Relaxed point defects in ZnS (P63mc)

Each is one defect in a periodic cell, named by the atoms that it adds and removes. Nearby atoms may have rearranged, and its site needn't be the most stable one. Unless it was free, the lattice is the bulk crystal's, which may come from another functional.

One interstitial Ni atom (NiS24Zn24, charge +2, atomic moments summing to 1.8 μB), relaxed in r2SCAN:
49
Lattice="7.6129 0 -6.2449 -3.8065 6.593 -6.2449 3.8065 6.593 6.2449" pbc="T T T"
Ni 3.8 6.591 -11.557
S 3.829 4.358 -6.998
S 1.858 7.679 -7.003
S 5.718 7.728 -7.004
Zn 3.796 2.168 -6.183
Zn 1.956 5.495 -6.236
Zn 5.669 5.537 -6.233
Zn 3.779 8.73 -6.233
Zn -0.02 8.803 -6.182
Zn 7.633 8.79 -6.187
S 7.611 2.102 -3.969
S -1.977 5.556 -3.97
S 5.817 12.134 -3.972
S 3.78 2.204 -3.861
S 1.907 5.529 -3.916
S 5.686 5.48 -3.915
S 0.028 8.826 -3.86
S 3.844 8.779 -3.912
S 7.637 8.766 -3.863
Zn 0.065 4.391 -3.157
Zn 7.592 4.454 -3.154
Zn 3.768 10.94 -3.155
Zn 1.882 1.106 -3.102
Zn 5.646 1.131 -3.053
Zn 3.785 4.406 -3.097
Zn -1.833 7.743 -3.056
Zn 1.93 7.713 -3.1
Zn 5.728 7.669 -3.1
Zn 7.633 10.914 -3.05
S 7.496 4.31 -0.836
S 3.762 4.378 -0.77
S -0.018 4.53 -0.838
S 1.911 7.73 -0.772
S 5.736 7.661 -0.773
S 3.928 10.925 -0.84
S 1.841 1.075 -0.719
S 9.559 7.648 -0.719
S 0.009 11.043 -0.719
Zn -0.015 2.42 -0.094
Zn 9.328 5.366 -0.098
Zn 2.101 11.984 -0.093
Zn 1.922 5.545 0.011
Zn 5.647 5.483 0.01
Zn 3.84 8.738 0.015
S 1.911 5.474 2.35
S 5.733 5.513 2.351
S 3.793 8.801 2.355
Zn 3.83 4.428 3.139
Zn 1.924 7.665 3.139

One interstitial Ni atom (NiS24Zn24, charge +4), relaxed in r2SCAN:
49
Lattice="7.6129 0 -6.2449 -3.8065 6.593 -6.2449 3.8065 6.593 6.2449" pbc="T T T"
Ni 3.806 6.577 -11.529
S 3.846 4.35 -6.998
S 1.843 7.681 -7.004
S 5.736 7.755 -7.002
Zn 1.985 5.506 -6.253
Zn 5.662 5.568 -6.253
Zn 3.774 8.711 -6.265
Zn 3.799 2.17 -6.17
Zn -0.018 8.823 -6.176
Zn 7.654 8.794 -6.172
S 7.609 1.887 -4.06
S -2.128 5.638 -4.057
S 5.979 12.222 -4.052
S 3.751 2.214 -3.856
S 5.655 5.493 -3.94
S 1.906 5.552 -3.94
S 7.635 8.735 -3.854
S 0.037 8.833 -3.855
S 3.839 8.756 -3.944
Zn 0.281 4.269 -3.071
Zn 3.779 4.41 -3.091
Zn 7.575 4.743 -3.059
Zn 1.919 7.707 -3.083
Zn 5.711 7.679 -3.086
Zn 3.546 10.798 -3.069
Zn 5.583 1.158 -3.026
Zn -1.79 7.759 -3.028
Zn 7.635 10.848 -3.024
S 7.494 4.311 -0.827
S 3.749 4.386 -0.777
S -0.023 4.537 -0.832
S 1.918 7.736 -0.768
S 5.753 7.653 -0.769
S 3.95 10.925 -0.835
S 1.844 1.074 -0.722
S 9.57 7.645 -0.709
S 0.017 11.059 -0.706
Zn -0.009 2.422 -0.116
Zn 9.329 5.363 -0.127
Zn 2.125 11.996 -0.123
Zn 5.63 5.48 0.001
Zn 1.927 5.555 0.007
Zn 3.857 8.728 0.01
S 1.922 5.47 2.34
S 5.715 5.511 2.343
S 3.787 8.787 2.344
Zn 1.93 7.659 3.149
Zn 5.685 7.682 3.147
Zn 3.812 4.421 3.155

One interstitial Ni atom (NiS24Zn24, charge +1, atomic moments summing to 0.9 μB), relaxed in r2SCAN:
49
Lattice="7.6129 0 -6.2449 -3.8065 6.593 -6.2449 3.8065 6.593 6.2449" pbc="T T T"
Ni 3.841 6.607 -10.207
S 3.798 4.384 -6.985
S 1.895 7.694 -6.988
S 5.721 7.694 -6.982
Zn 1.896 5.493 -6.222
Zn 5.707 5.487 -6.231
Zn 3.809 8.791 -6.23
S 3.791 2.228 -3.91
S 7.633 2.225 -3.935
S -1.87 5.491 -3.937
S 1.894 5.51 -3.895
S 5.699 5.495 -3.903
S 0.053 8.821 -3.911
S 3.829 8.797 -3.901
S 7.626 8.758 -3.907
S 5.699 12.081 -3.936
Zn 0.068 4.341 -3.082
Zn 3.796 4.417 -3.101
Zn 7.604 4.479 -3.081
Zn 1.932 7.7 -3.102
Zn 5.714 7.682 -3.106
Zn 3.748 10.95 -3.067
Zn 5.591 1.144 -3.028
Zn -1.755 7.769 -3.02
Zn 7.585 10.856 -3.023
S 1.905 1.1 -0.804
S -0.009 4.401 -0.777
S 3.8 4.392 -0.776
S 7.599 4.383 -0.776
S 1.901 7.69 -0.777
S 5.712 7.687 -0.78
S 9.512 7.683 -0.794
S 0.002 10.985 -0.796
S 3.817 10.98 -0.768
Zn -0.002 2.192 -0.053
Zn 1.904 12.087 -0.053
Zn 3.786 2.204 0.002
Zn 1.903 5.495 -0.004
Zn 5.699 5.494 -0.002
Zn 9.511 5.482 -0.048
Zn 0.019 8.802 0.008
Zn 3.807 8.773 -0.004
Zn 7.614 8.765 0.003
S 1.908 5.482 2.331
S 5.731 5.505 2.331
S 3.806 8.781 2.328
Zn 3.825 4.42 3.119
Zn 1.921 7.673 3.122
Zn 5.71 7.695 3.11
